Relaxed structures from a DFT study of an As dangling bond (backed by one As, one Ga and one In) near the interface of Al2O3 on As-terminated In0.5Ga0.5As(001)

They can include metastable forms and reference structures, such as a clean host or a free molecule. Learned potentials proposed many of the starting structures, and made any amorphous part.

A reaction's end (Al58As56Ga24H5In24O81, net moment 1 μB), relaxed in r2SCAN:
248
Lattice="11.849 0 0 0 11.7451 0 -0.5169 -0.4714 31.2563" pbc="T T T"
As 0.93 0.724 0.218
As 4.129 4.69 0.199
As 7.953 2.068 0.256
As 8.114 7.726 0.255
As 10.634 4.802 0.396
H 5.237 5.709 0.419
As 0.655 6.472 0.497
As 3.464 9.334 0.632
As 9.597 9.684 0.642
In 11.791 2.73 1.566
In 5.785 8.697 1.556
Ga 2.639 11.444 1.603
Ga 8.515 -0.017 1.747
In 5.71 2.913 1.683
Ga 2.611 5.683 1.9
Ga 8.993 5.911 1.852
In 11.68 8.579 1.886
As 4.096 1.275 3.009
As 10.077 1.356 3.111
As 7.374 4.389 3.109
As 4.173 7.16 3.175
As 7.246 10.146 3.208
As 1.407 4.084 3.297
As 1.383 10.103 3.3
As 10.122 7.252 3.511
Ga 8.676 2.798 4.57
In 5.643 11.631 4.637
Ga 2.836 2.688 4.673
In 5.699 5.684 4.688
Ga 2.796 8.605 4.667
In 11.574 11.583 4.668
In 11.705 5.609 4.773
Ga 8.637 8.716 4.765
As 1.411 1.255 6.122
As 7.312 1.326 6.072
As 4.114 10.113 6.134
As 4.157 4.165 6.16
As 10.009 4.189 6.151
As 1.444 7.148 6.159
As 7.271 7.19 6.157
As 10.026 10.141 6.2
In 5.751 2.729 7.64
In 11.659 2.733 7.589
Ga 2.779 5.66 7.593
Ga 8.656 5.706 7.589
In 11.653 8.614 7.609
In 5.698 8.66 7.639
Ga 2.746 11.541 7.614
Ga 8.653 11.617 7.593
As 4.129 1.254 9.085
As 10.046 1.285 9.059
As 1.393 4.224 9.055
As 7.314 4.249 9.088
As 4.113 7.132 9.061
As 10.029 7.15 9.067
As 1.396 10.079 9.091
As 7.316 10.139 9.073
Ga 2.759 2.751 10.506
Ga 8.705 2.771 10.504
In 11.609 5.655 10.534
Ga 2.749 8.569 10.536
Ga 8.67 8.649 10.526
In 11.637 11.56 10.536
In 5.681 5.688 10.566
In 5.731 11.559 10.594
As 1.375 1.328 11.969
As 7.348 1.354 11.997
As 4.098 4.186 12.031
As 10.058 4.156 12.03
As 1.347 7.116 11.997
As 7.281 7.184 11.989
As 4.159 9.999 11.985
As 10.061 10.088 12.006
Ga 2.772 11.538 13.296
Ga 8.734 -0.11 13.423
Ga 8.634 5.661 13.371
In 5.76 2.781 13.526
Ga 2.657 5.611 13.468
In -0.212 8.598 13.498
In -0.182 2.73 13.573
In 5.725 8.585 13.592
As 4.12 1.196 14.786
As 1.403 10.198 14.802
As 3.991 7.046 14.925
As 9.936 7.083 14.851
As 7.389 10.224 14.873
As 7.284 4.371 15.01
As 10.118 1.225 15.067
As 1.371 4.182 15.119
Ga 2.827 8.799 16.246
Ga 8.662 2.799 16.304
Ga 8.751 8.726 16.297
Ga 2.764 2.469 16.411
In 11.503 5.719 16.44
In 5.605 11.49 16.37
In 5.518 5.674 16.584
In -0.107 11.45 16.615
As 0.719 7.912 17.474
As 6.561 7.94 17.516
H 8.413 0.285 17.734
As 2.094 0.542 17.791
As 7.316 1.334 17.751
As 4.539 3.477 17.758
As 4.623 9.548 17.842
As 10.608 9.403 17.909
As 9.944 4.457 18.223
H 1.04 7.61 18.924
Al 3.013 3.997 19.442
H 10.45 5.859 19.599
O 9.641 -0.204 19.739
O 1.416 4.714 19.757
O 6.941 5.942 19.848
Al -0.165 3.812 19.877
Al 6.928 7.898 19.919
O 0.008 2.018 19.961
Al 8.719 5.811 20.035
Al 1.574 1.101 20.077
Al 7.484 1.792 20.182
O 6.941 9.685 20.152
O 4.556 0.401 20.297
Al 10.421 1.099 20.5
O 9.146 2.375 20.531
O 3.847 5.208 20.545
O 8.727 7.598 20.458
Al 8.357 10.712 20.504
O 2.753 2.532 20.632
Al 4.514 2.018 20.735
O 6.12 2.844 20.7
Al 5.664 10.889 20.653
Al 5.513 5.787 20.869
O 7.165 0.221 20.964
Al 2.155 5.889 21.049
O 5.472 7.558 21.085
O 1.145 -0.066 21.289
O 2.657 7.568 21.41
O 11.165 3.897 21.61
O 8.762 5.003 21.638
O 0.422 6.433 21.619
Al 9.854 8.308 21.687
O -0.289 8.941 21.852
O 9.14 9.936 21.89
Al 9.347 3.364 22.032
Al 4.166 8.362 22.01
O 4.761 10.084 22.021
O 10.51 0.796 22.285
O 6.251 5.172 22.413
Al 1.101 7.901 22.394
Al 0.671 10.449 22.375
O 4.428 2.695 22.484
Al 6.192 3.371 22.459
O 2.015 4.801 22.503
Al 0.209 5.031 22.638
O 7.808 2.596 22.656
Al 2.735 3.236 22.754
Al 7.938 5.947 22.939
O 9.319 7.204 23.007
O 1.956 9.446 23.036
Al 9.757 10.926 23.212
Al 11.428 1.897 23.344
O 1.26 2.461 23.315
Al 4.814 11.016 23.588
O 5.907 0.783 23.746
O 10.112 3.044 23.694
O 4.125 7.76 23.717
O 11.427 10.778 23.819
O 8.49 0.07 24.025
Al 7.485 1.524 24.023
O 3.55 0.551 24.121
O 1.255 7.346 24.097
O 7.112 7.116 24.225
O 6.124 3.184 24.314
O -0.382 5.208 24.327
Al 4.654 1.973 24.44
O 8.321 4.898 24.405
O 6.158 10.049 24.377
O 9.084 9.48 24.542
O 3.247 3.328 24.619
Al 8.835 7.76 24.636
Al 2.605 8.608 24.565
Al 5.417 7.221 24.782
Al 9.972 4.342 24.916
O 3.79 10.004 24.853
O -0.018 1.436 25.021
Al 7.741 10.485 24.967
Al 6.692 4.649 25.119
Al 1.543 2.418 25.217
O 5.137 5.516 25.27
Al 0.838 6.125 25.324
Al -0.114 -0.253 25.403
Al 3.038 -0.267 25.675
O 7.912 1.698 25.82
Al 3.623 4.646 25.811
O 2.496 5.929 25.941
O 1.374 10.764 25.931
O 9.594 6.99 25.965
Al 5.344 9.88 25.996
O 1.002 3.71 26.248
O 2.474 1.329 26.29
O 4.96 1.989 26.266
O 5.348 8.122 26.317
O 2.265 8.466 26.326
O 10.336 0.065 26.489
O 9.876 3.489 26.46
Al 9.546 1.697 26.605
O 7.132 10.285 26.603
Al 6.571 2.347 26.783
O 6.825 4.111 26.765
O 0.321 6.736 26.914
O 4.432 11.136 26.887
Al 10.607 7.573 27.251
O 11.167 9.272 27.27
Al 1.16 9.578 27.342
Al 3.521 2.059 27.541
O 3.539 3.879 27.452
Al 2.171 7.007 27.478
Al 1.122 3.675 27.985
Al 5.228 7.642 28.049
Al 10.648 10.846 27.996
Al 9.711 3.728 28.317
O 3.857 6.548 28.252
Al 7.714 10.037 28.265
O 6.917 2.044 28.448
O 9.397 1.952 28.378
Al 6.772 4.867 28.357
O 6.61 6.603 28.42
O 8.429 8.481 28.373
O 0.493 11.152 28.37
O 1.874 2.152 28.627
O -0.475 4.124 28.69
O 1.707 5.314 28.702
O 1.791 8.466 28.663
O 9.072 11.132 28.731
Al 4.771 11.237 28.652
O 8.482 4.935 28.764
O 10.364 6.777 28.841
O 4.724 9.178 28.788
O 4.473 1.358 28.905
Al 3.637 4.911 28.978
O 6.567 11.19 29.018
Al 8.459 6.875 29.096
Al 8.02 0.823 29.218
O 5.442 4.122 29.231
O 2.998 11.056 29.199
Al -0.059 5.755 29.342
Al 1.574 0.477 29.355
Al 3.078 9.291 29.589
Al 5.681 2.376 29.718
H 9.51 9.417 30.471

A reaction's end (Al58As56Ga24H5In24O81, net moment 1 μB), relaxed in r2SCAN:
248
Lattice="11.849 0 0 0 11.7451 0 -0.5169 -0.4714 31.2563" pbc="T T T"
As 0.931 0.744 0.223
As 7.94 2.073 0.237
As 4.136 4.716 0.206
As 8.117 7.745 0.258
As 10.653 4.847 0.407
H 5.245 5.741 0.392
As 0.676 6.513 0.501
As 3.469 9.36 0.637
As 9.6 9.706 0.642
In 11.807 2.765 1.566
In 5.792 8.727 1.562
Ga 2.651 11.477 1.605
Ga 8.522 0.013 1.75
In 5.722 2.951 1.687
Ga 2.627 5.723 1.909
Ga 9.008 5.949 1.865
In 11.694 8.622 1.89
As 4.107 1.315 3.017
As 10.085 1.397 3.112
As 7.39 4.427 3.116
As 4.186 7.201 3.19
As 7.254 10.183 3.215
As 1.419 4.125 3.304
As 1.398 10.145 3.309
As 10.138 7.297 3.52
In 5.659 -0.067 4.647
Ga 8.693 2.843 4.582
Ga 2.851 2.735 4.682
In 5.72 5.729 4.699
Ga 2.81 8.652 4.683
In 11.591 11.635 4.674
In 11.723 5.657 4.784
Ga 8.654 8.764 4.774
As 1.425 1.308 6.136
As 7.325 1.377 6.087
As 4.171 4.216 6.171
As 10.025 4.242 6.166
As 1.456 7.199 6.177
As 7.288 7.241 6.171
As 4.129 10.165 6.151
As 10.041 10.196 6.208
Ga 8.673 -0.072 7.607
In 11.68 2.793 7.606
Ga 2.797 5.714 7.609
Ga 8.676 5.766 7.609
In 11.667 8.675 7.625
Ga 2.765 11.6 7.633
In 5.767 2.786 7.657
In 5.718 8.716 7.656
As 4.144 1.319 9.11
As 10.063 1.347 9.074
As 1.411 4.285 9.078
As 7.33 4.309 9.106
As 4.129 7.19 9.078
As 10.041 7.22 9.091
As 1.409 10.145 9.109
As 7.336 10.2 9.092
Ga 2.78 2.821 10.542
Ga 8.725 2.836 10.523
Ga 2.762 8.63 10.549
In 5.759 -0.116 10.611
In 11.661 -0.108 10.56
In 11.631 5.729 10.55
In 5.702 5.753 10.588
Ga 8.688 8.723 10.562
As 1.386 1.409 12.01
As 7.374 1.422 12.026
As 10.075 4.232 12.045
As 1.362 7.189 12.023
As 7.294 7.251 12.021
As 4.174 10.069 11.988
As 10.084 10.177 12.042
As 4.124 4.259 12.068
Ga 2.791 -0.146 13.312
Ga 8.649 5.725 13.399
Ga 8.779 -0.006 13.473
Ga 2.677 5.69 13.502
In -0.191 8.682 13.527
In -0.161 2.842 13.613
In 5.796 2.854 13.56
In 5.716 8.655 13.607
As 4.138 1.262 14.792
As 1.448 10.252 14.83
As 9.983 7.131 14.872
As 7.399 10.303 14.874
As 3.971 7.154 14.967
As 10.121 1.383 15.138
As 7.322 4.433 15.052
As 1.379 4.301 15.167
Ga 8.642 8.689 16.243
In 5.621 -0.185 16.377
Ga 2.796 2.578 16.397
Ga 2.728 8.806 16.393
Ga 8.715 2.977 16.489
In 5.5 5.72 16.546
In 0.003 -0.089 16.56
In -0.239 5.935 16.564
As 6.567 7.954 17.525
As 10.757 9.444 17.577
H 8.442 0.35 17.746
As 2.172 0.634 17.806
As 7.33 1.385 17.754
As 4.58 3.53 17.751
As 0.81 7.957 17.874
As 4.696 9.614 17.869
As 10.002 4.546 18.221
Al 3.013 3.954 19.432
O 1.405 4.653 19.74
O 9.675 11.422 19.739
Al -0.176 3.752 19.843
O 6.896 5.899 19.831
H 2.271 9.44 19.817
O -0.019 1.963 19.942
Al 6.939 7.832 19.917
Al 8.655 5.704 19.969
Al 1.565 1.092 20.099
H 2.479 10.078 20.142
Al 7.453 1.75 20.177
O 6.966 9.597 20.186
O 4.514 0.35 20.326
O 8.808 7.486 20.384
Al 10.406 1.022 20.486
O 9.133 2.305 20.505
O 3.823 5.163 20.549
Al 8.349 10.657 20.509
Al 5.624 10.799 20.574
O 2.748 2.508 20.657
O 6.088 2.794 20.707
Al 4.494 1.958 20.783
O 7.136 0.159 20.903
Al 5.477 5.744 20.869
Al 2.118 5.845 21.02
O 5.461 7.511 21.079
O 1.124 -0.05 21.333
O 2.644 7.497 21.427
O 11.145 3.861 21.574
O 8.747 4.948 21.598
O 0.374 6.395 21.594
Al 9.858 8.238 21.669
O -0.3 8.906 21.836
O 9.126 9.859 21.887
Al 9.343 3.307 22.001
Al 4.148 8.313 22.004
O 4.749 10.029 21.998
O 10.484 0.735 22.274
O 6.243 5.127 22.4
Al 1.086 7.857 22.376
Al 0.659 10.414 22.371
O 4.413 2.66 22.506
Al 6.183 3.328 22.461
O 1.982 4.769 22.487
O 7.799 2.545 22.634
Al 0.181 4.988 22.616
Al 2.711 3.21 22.745
Al 7.93 5.887 22.917
O 9.288 7.154 22.987
O 1.943 9.405 23.022
Al 9.739 10.849 23.214
Al 11.417 1.832 23.327
O 1.239 2.428 23.305
Al 4.803 10.973 23.561
O 5.896 0.746 23.731
O 10.108 2.993 23.664
O 4.111 7.718 23.714
O 11.412 10.727 23.818
O 8.475 0.017 24.01
Al 7.478 1.477 24.01
O 3.54 0.511 24.106
O 1.232 7.308 24.082
O 7.094 7.048 24.226
O 6.124 3.148 24.31
O -0.402 5.168 24.308
Al 4.639 1.938 24.426
O 8.319 4.845 24.38
O 6.141 10.005 24.362
O 9.062 9.429 24.531
O 3.223 3.297 24.612
Al 8.811 7.707 24.624
Al 2.587 8.567 24.554
Al 5.398 7.178 24.78
O 3.774 9.966 24.839
Al 9.965 4.285 24.892
O -0.031 1.39 25.009
Al 7.721 10.439 24.958
Al 6.685 4.624 25.106
Al 1.523 2.385 25.206
O 5.119 5.473 25.263
Al 0.82 6.085 25.307
Al -0.129 -0.296 25.399
Al 3.026 -0.302 25.661
O 7.901 1.657 25.804
Al 3.605 4.61 25.803
O 2.478 5.893 25.929
O 1.361 10.732 25.93
O 9.573 6.953 25.959
Al 5.322 9.843 25.981
O 0.977 3.676 26.237
O 2.461 1.296 26.274
O 4.943 1.963 26.253
O 5.335 8.085 26.311
O 2.247 8.43 26.315
O 9.865 3.446 26.442
O 10.319 0.025 26.481
Al 9.531 1.655 26.596
O 7.112 10.248 26.593
Al 6.558 2.32 26.759
O 6.824 4.084 26.752
O 0.304 6.701 26.895
O 4.418 11.104 26.872
Al 10.595 7.535 27.239
O 11.152 9.236 27.259
Al 1.147 9.544 27.336
O 3.515 3.847 27.445
Al 3.502 2.027 27.529
Al 2.15 6.971 27.468
Al 1.103 3.648 27.974
Al 5.212 7.609 28.044
Al 10.628 10.807 27.989
O 3.84 6.515 28.24
Al 9.695 3.698 28.294
Al 6.76 4.836 28.348
Al 7.693 10.007 28.257
O 9.382 1.922 28.367
O 6.901 2.01 28.424
O 6.595 6.572 28.424
O 8.411 8.454 28.368
O 0.469 11.117 28.372
O 1.855 2.122 28.611
Al 4.753 11.207 28.639
O 11.354 4.092 28.684
O 1.685 5.283 28.697
O 1.778 8.432 28.657
O 9.052 11.103 28.719
O 8.469 4.901 28.76
O 10.349 6.746 28.833
O 4.706 9.147 28.779
O 4.455 1.328 28.894
Al 3.62 4.881 28.971
O 6.548 11.161 29.01
Al 8.447 6.849 29.094
Al 8.003 0.796 29.205
O 5.425 4.086 29.213
O 2.977 11.028 29.177
Al 1.554 0.45 29.344
Al -0.083 5.719 29.356
Al 3.062 9.265 29.581
Al 5.671 2.343 29.697
H 9.51 9.438 30.47

A reaction's end (Al58As56Ga24H5In24O81, net moment 1 μB), relaxed in r2SCAN:
248
Lattice="11.849 0 0 0 11.7451 0 -0.5169 -0.4714 31.2563" pbc="T T T"
As 0.914 0.706 0.217
As 4.104 4.686 0.192
As 8.095 7.696 0.247
As 7.97 2.054 0.269
As 10.603 4.77 0.39
H 5.22 5.693 0.422
As 0.629 6.449 0.511
As 3.456 9.321 0.632
As 9.583 9.659 0.639
In 11.769 2.709 1.566
In 5.698 2.888 1.65
In 5.776 8.677 1.555
Ga 2.627 11.429 1.605
Ga 8.524 11.71 1.732
Ga 8.967 5.881 1.843
Ga 2.592 5.675 1.895
In 11.662 8.566 1.882
As 4.085 1.261 2.998
As 10.068 1.336 3.115
As 7.351 4.361 3.096
As 4.161 7.144 3.17
As 7.244 10.131 3.196
As 1.394 4.067 3.288
As 1.371 10.084 3.294
As 10.101 7.229 3.499
Ga 8.662 2.781 4.557
In 5.634 11.613 4.62
Ga 2.823 2.671 4.663
In 5.686 5.664 4.675
Ga 2.784 8.589 4.657
In 11.567 11.566 4.664
In 11.687 5.589 4.761
Ga 8.621 8.695 4.755
As 1.401 1.238 6.115
As 7.296 1.312 6.061
As 4.142 4.15 6.149
As 9.992 4.169 6.138
As 1.427 7.132 6.143
As 7.256 7.17 6.146
As 4.101 10.1 6.118
As 10.012 10.124 6.189
In 5.738 2.716 7.627
In 11.643 2.718 7.569
Ga 2.761 5.646 7.576
Ga 8.645 5.688 7.572
In 5.684 8.649 7.615
In 11.638 8.596 7.594
Ga 2.739 11.526 7.6
Ga 8.641 11.606 7.578
As 1.373 4.209 9.037
As 4.098 7.123 9.041
As 10.012 7.131 9.049
As 4.115 1.241 9.071
As 10.032 1.276 9.05
As 7.3 4.237 9.08
As 1.381 10.067 9.076
As 7.299 10.129 9.051
Ga 2.744 2.74 10.479
Ga 8.691 2.763 10.495
In 11.586 5.635 10.51
In 5.665 5.683 10.547
Ga 2.73 8.554 10.51
Ga 8.66 8.642 10.492
In 11.626 11.549 10.521
In 5.732 11.562 10.57
As 1.36 1.328 11.959
As 7.339 1.345 11.997
As 10.042 4.148 12.029
As 4.08 4.172 12.004
As 1.327 7.096 11.973
As 7.273 7.179 11.97
As 4.147 9.997 11.951
As 10.03 10.084 11.979
Ga 2.771 11.534 13.26
Ga 8.764 -0.085 13.419
Ga 2.625 5.575 13.426
Ga 8.609 5.656 13.364
In 11.601 8.585 13.438
In 5.767 2.809 13.501
In 5.717 8.597 13.544
In -0.206 2.712 13.576
As 1.345 10.212 14.736
As 4.098 1.228 14.752
As 9.931 7.08 14.839
As 3.972 7.024 14.858
As 7.39 10.229 14.852
As 7.284 4.368 15.017
As 10.086 1.258 15.109
As 1.347 4.181 15.122
Ga 2.655 8.687 16.095
In 5.751 -0.034 16.3
Ga 8.775 8.743 16.268
Ga 2.749 2.473 16.408
Ga 8.756 2.946 16.431
In 5.482 5.648 16.518
In 11.467 5.708 16.455
In -0.114 11.474 16.579
As 4.688 9.523 17.399
As 0.675 7.913 17.47
As 6.578 7.894 17.497
As 4.538 3.486 17.74
H 8.462 0.344 17.752
As 2.101 0.513 17.763
As 7.374 1.398 17.807
As 10.599 9.435 17.899
As 9.977 4.553 18.315
H 1.087 7.671 18.906
H 4.332 9.644 18.873
Al 3.022 3.991 19.432
O 9.671 -0.186 19.733
O 1.429 4.715 19.768
O 6.901 5.97 19.845
Al -0.156 3.822 19.89
Al 6.925 7.913 19.919
Al 1.573 1.096 20.041
O 0.019 2.031 19.957
Al 8.662 5.782 20.002
O 6.941 9.711 20.148
Al 7.499 1.799 20.244
O 4.639 0.379 20.306
O 8.766 7.57 20.418
Al 10.439 1.116 20.511
O 2.773 2.497 20.541
O 3.844 5.212 20.545
Al 8.4 10.712 20.488
O 9.162 2.39 20.551
Al 4.506 2 20.74
O 6.111 2.832 20.719
Al 5.755 10.932 20.794
Al 5.488 5.814 20.879
O 7.246 0.222 21.048
Al 2.156 5.885 21.046
O 5.455 7.593 21.08
O 1.157 -0.067 21.269
O 2.659 7.57 21.405
O 11.174 3.903 21.631
O 8.755 5.018 21.63
O 0.412 6.435 21.611
Al 9.869 8.295 21.674
O -0.278 8.943 21.835
O 9.155 9.922 21.876
Al 9.353 3.385 22.045
Al 4.152 8.378 22.039
O 4.781 10.092 22.066
O 10.528 0.8 22.292
O 6.24 5.187 22.407
Al 1.105 7.907 22.384
Al 0.678 10.457 22.366
O 4.396 2.709 22.479
Al 6.172 3.383 22.467
O 2.021 4.824 22.52
O 7.802 2.618 22.659
Al 0.212 5.042 22.654
Al 2.743 3.281 22.848
Al 7.93 5.952 22.943
O 9.312 7.211 22.997
O 1.975 9.453 23.02
Al 9.755 10.912 23.215
O 1.262 2.486 23.343
Al 11.429 1.911 23.354
Al 4.808 11.027 23.633
O 5.903 0.8 23.732
O 10.108 3.054 23.709
O 4.12 7.76 23.73
O 11.429 10.761 23.814
O 8.495 0.077 24.022
Al 7.489 1.53 24.021
O 1.244 7.368 24.089
O 3.553 0.558 24.152
O 7.106 7.133 24.216
O 6.106 3.198 24.311
O -0.386 5.222 24.337
O 8.311 4.905 24.409
O 6.162 10.079 24.405
Al 4.659 1.977 24.469
O 9.081 9.49 24.53
Al 8.831 7.769 24.63
Al 2.597 8.62 24.575
O 3.257 3.338 24.654
Al 5.416 7.225 24.795
Al 9.967 4.354 24.936
O 3.79 10.006 24.87
O -0.016 1.416 25.017
Al 7.752 10.502 24.99
Al 6.687 4.644 25.138
Al 1.527 2.402 25.252
O 5.136 5.523 25.287
Al 0.82 6.165 25.326
Al -0.124 -0.271 25.404
Al 3.037 -0.269 25.704
O 7.9 1.696 25.821
Al 3.62 4.662 25.843
O 2.471 5.925 25.939
O 1.372 10.756 25.926
O 9.593 6.998 25.955
Al 5.355 9.884 26.024
O 2.475 1.324 26.316
O 4.962 1.99 26.283
O 0.983 3.687 26.273
O 5.353 8.126 26.324
O 2.259 8.461 26.33
O 10.325 0.065 26.488
O 9.864 3.49 26.471
Al 9.537 1.698 26.614
O 7.147 10.281 26.621
Al 6.571 2.339 26.812
O 6.822 4.102 26.777
O 0.302 6.761 26.911
O 4.439 11.14 26.901
Al 10.58 7.587 27.267
O 11.158 9.282 27.27
Al 1.152 9.576 27.348
O 3.529 3.882 27.468
Al 2.151 7.002 27.494
Al 3.517 2.062 27.571
Al 1.116 3.676 28.005
Al 10.649 10.856 28.006
Al 5.22 7.639 28.055
O 3.849 6.545 28.243
Al 9.707 3.721 28.343
Al 7.726 10.024 28.285
O 9.396 1.944 28.384
Al 6.767 4.87 28.367
O 6.606 6.606 28.412
O 8.455 8.467 28.356
O 0.498 11.158 28.361
O 6.917 2.038 28.473
O 1.877 2.156 28.647
O 11.37 4.12 28.705
O 1.691 5.331 28.698
O 1.783 8.468 28.667
O 9.075 11.127 28.744
Al 4.773 11.238 28.672
O 8.477 4.935 28.764
O 10.36 6.769 28.848
O 4.717 9.175 28.789
O 4.479 1.357 28.921
Al 3.633 4.917 28.997
O 6.569 11.173 29.031
Al 8.458 6.867 29.109
Al 8.019 0.814 29.243
O 5.438 4.124 29.234
O 2.997 11.057 29.203
Al 1.571 0.476 29.37
Al -0.071 5.751 29.365
Al 3.072 9.29 29.597
Al 5.679 2.384 29.749
H 9.516 9.391 30.472

A reaction's end (Al58As56Ga24H5In24O81, net moment 1 μB), relaxed in r2SCAN:
248
Lattice="11.849 0 0 0 11.7451 0 -0.5169 -0.4714 31.2563" pbc="T T T"
As 0.929 0.75 0.221
As 7.936 2.072 0.234
As 4.137 4.722 0.209
As 8.114 7.75 0.257
As 10.657 4.861 0.408
H 5.246 5.747 0.39
As 0.681 6.525 0.501
As 3.466 9.368 0.638
As 9.597 9.712 0.64
In 11.808 2.774 1.563
In 5.79 8.735 1.562
Ga 2.65 11.487 1.604
Ga 8.52 0.019 1.75
In 5.721 2.96 1.688
Ga 2.628 5.733 1.91
Ga 9.007 5.961 1.865
In 11.692 8.633 1.889
As 4.104 1.326 3.018
As 10.083 1.409 3.109
As 7.389 4.438 3.115
As 4.184 7.212 3.192
As 7.248 10.194 3.215
As 1.416 4.136 3.304
As 1.395 10.158 3.309
As 10.136 7.31 3.52
In 5.655 -0.055 4.649
Ga 8.691 2.856 4.581
Ga 2.848 2.748 4.683
In 5.718 5.741 4.699
Ga 2.805 8.666 4.684
In 11.589 11.649 4.673
In 11.721 5.67 4.784
Ga 8.65 8.778 4.773
As 1.419 1.325 6.136
As 7.319 1.394 6.086
As 4.166 4.232 6.171
As 10.019 4.258 6.166
As 1.449 7.217 6.178
As 7.282 7.258 6.17
As 4.122 10.182 6.152
As 10.035 10.214 6.206
Ga 8.667 -0.053 7.606
In 11.674 2.811 7.607
Ga 2.792 5.733 7.609
Ga 8.669 5.784 7.608
In 11.659 8.695 7.625
Ga 2.757 11.619 7.635
In 5.762 2.804 7.657
In 5.711 8.732 7.655
As 4.135 1.343 9.111
As 10.056 1.367 9.075
As 1.404 4.307 9.077
As 7.321 4.33 9.107
As 4.121 7.211 9.081
As 10.03 7.243 9.091
As 1.397 10.168 9.111
As 7.326 10.22 9.089
Ga 2.773 2.848 10.543
Ga 8.718 2.859 10.522
In 11.623 5.755 10.546
Ga 2.748 8.652 10.549
In 5.75 -0.094 10.607
In 11.651 -0.084 10.566
In 5.695 5.776 10.592
Ga 8.675 8.745 10.563
As 1.375 1.442 12.012
As 7.363 1.446 12.02
As 10.066 4.262 12.041
As 1.347 7.213 12.026
As 7.283 7.277 12.028
As 4.16 10.095 11.981
As 10.068 10.2 12.043
As 4.112 4.288 12.074
Ga 2.781 -0.117 13.305
Ga 8.646 5.753 13.402
Ga 8.76 0.016 13.472
Ga 2.664 5.722 13.51
In -0.214 8.702 13.53
In -0.168 2.885 13.615
In 5.788 2.878 13.556
In 5.691 8.681 13.606
As 4.129 1.288 14.787
As 1.423 10.29 14.814
As 9.969 7.155 14.894
As 7.367 10.333 14.87
As 7.319 4.453 15.049
As 3.943 7.195 14.98
As 10.104 1.423 15.122
As 1.367 4.341 15.183
Ga 8.598 8.718 16.239
In 5.608 -0.147 16.389
Ga 2.796 2.607 16.394
Ga 2.683 8.861 16.398
In -0.016 -0.039 16.537
Ga 8.715 3.005 16.492
In 5.496 5.742 16.525
In -0.233 5.993 16.601
As 6.533 7.979 17.534
As 10.694 9.517 17.535
H 8.451 0.37 17.734
As 4.585 3.546 17.745
As 2.166 0.646 17.782
As 7.338 1.404 17.753
As 0.751 8.066 17.908
As 4.664 9.662 17.888
As 10.021 4.547 18.227
H 3.418 6.51 18.38
H 3.265 7.168 18.701
Al 3.027 3.927 19.448
O 1.421 4.636 19.748
O 9.668 11.412 19.744
Al -0.159 3.73 19.848
O 6.9 5.886 19.829
Al 6.936 7.818 19.919
O -0.002 1.94 19.952
Al 8.66 5.693 19.97
Al 1.583 1.054 20.085
Al 7.458 1.741 20.179
O 6.963 9.581 20.194
O 4.507 0.339 20.327
O 8.807 7.475 20.384
Al 10.415 1.006 20.486
O 9.142 2.291 20.508
Al 8.343 10.646 20.513
O 3.837 5.111 20.598
Al 5.612 10.782 20.56
O 2.756 2.482 20.663
O 6.09 2.782 20.712
Al 4.501 1.94 20.801
O 7.127 0.147 20.894
Al 5.487 5.721 20.877
Al 2.133 5.826 21.028
O 5.461 7.489 21.081
O 1.145 -0.129 21.275
O 2.646 7.496 21.406
O 11.153 3.844 21.577
O 8.755 4.936 21.599
O 0.385 6.378 21.588
Al 9.855 8.226 21.669
O -0.303 8.884 21.842
O 9.126 9.848 21.889
Al 9.349 3.294 22
Al 4.152 8.298 22.004
O 4.746 10.013 21.994
O 10.507 0.717 22.273
O 6.256 5.112 22.406
Al 1.089 7.84 22.372
Al 0.661 10.39 22.364
O 4.42 2.643 22.517
Al 6.19 3.315 22.466
O 1.982 4.754 22.499
O 7.804 2.53 22.633
Al 0.183 4.977 22.617
Al 2.716 3.195 22.747
Al 7.937 5.873 22.92
O 9.29 7.142 22.988
O 1.944 9.384 23.02
Al 9.747 10.832 23.217
Al 11.421 1.822 23.331
O 1.249 2.399 23.303
Al 4.806 10.958 23.557
O 5.902 0.73 23.734
O 10.11 2.979 23.665
O 4.112 7.7 23.711
O 11.422 10.713 23.818
O 8.482 0.005 24.007
Al 7.484 1.464 24.01
O 3.545 0.496 24.105
O 1.239 7.286 24.077
O 7.098 7.035 24.23
O 6.132 3.133 24.314
O -0.402 5.154 24.307
Al 4.643 1.923 24.427
O 8.324 4.831 24.382
O 6.144 9.988 24.358
O 9.067 9.417 24.531
O 3.225 3.283 24.615
Al 8.814 7.696 24.626
Al 2.589 8.55 24.552
Al 5.4 7.165 24.78
O 3.776 9.95 24.837
Al 9.968 4.272 24.893
O -0.03 1.381 25.013
Al 7.724 10.428 24.954
Al 6.69 4.613 25.107
Al 1.529 2.371 25.207
O 5.122 5.459 25.263
Al 0.826 6.066 25.307
Al -0.124 -0.307 25.399
Al 3.03 -0.317 25.66
O 7.907 1.644 25.804
Al 3.609 4.597 25.804
O 2.483 5.881 25.93
O 1.365 10.721 25.932
O 9.575 6.941 25.959
Al 5.326 9.83 25.978
O 0.98 3.666 26.234
O 2.465 1.282 26.274
O 4.947 1.951 26.254
O 5.336 8.072 26.311
O 2.246 8.417 26.313
O 9.868 3.433 26.443
O 10.322 0.011 26.479
Al 9.536 1.642 26.597
O 7.115 10.238 26.589
Al 6.562 2.309 26.757
O 6.827 4.073 26.753
O 0.307 6.686 26.892
O 4.422 11.09 26.869
Al 10.599 7.521 27.237
O 11.155 9.222 27.258
Al 1.149 9.532 27.336
O 3.518 3.835 27.446
Al 3.504 2.015 27.529
Al 2.152 6.959 27.467
Al 1.104 3.638 27.973
Al 5.213 7.598 28.045
Al 10.629 10.793 27.987
O 3.841 6.504 28.24
Al 9.696 3.687 28.294
Al 6.761 4.825 28.349
Al 7.694 9.998 28.254
O 9.384 1.91 28.367
O 6.903 1.999 28.422
O 6.596 6.561 28.425
O 8.41 8.444 28.367
O 0.468 11.104 28.373
O 1.855 2.111 28.607
Al 4.754 11.196 28.637
O 11.355 4.081 28.685
O 1.686 5.271 28.698
O 1.78 8.421 28.655
O 9.053 11.093 28.717
O 8.47 4.89 28.761
O 10.35 6.736 28.832
O 4.706 9.136 28.78
O 4.457 1.316 28.893
Al 3.621 4.871 28.972
O 6.549 11.151 29.008
Al 8.448 6.841 29.094
Al 8.005 0.786 29.204
O 5.426 4.074 29.214
O 2.976 11.018 29.171
Al 1.554 0.441 29.341
Al -0.084 5.707 29.359
Al 3.062 9.257 29.581
Al 5.673 2.331 29.695
H 9.506 9.444 30.469
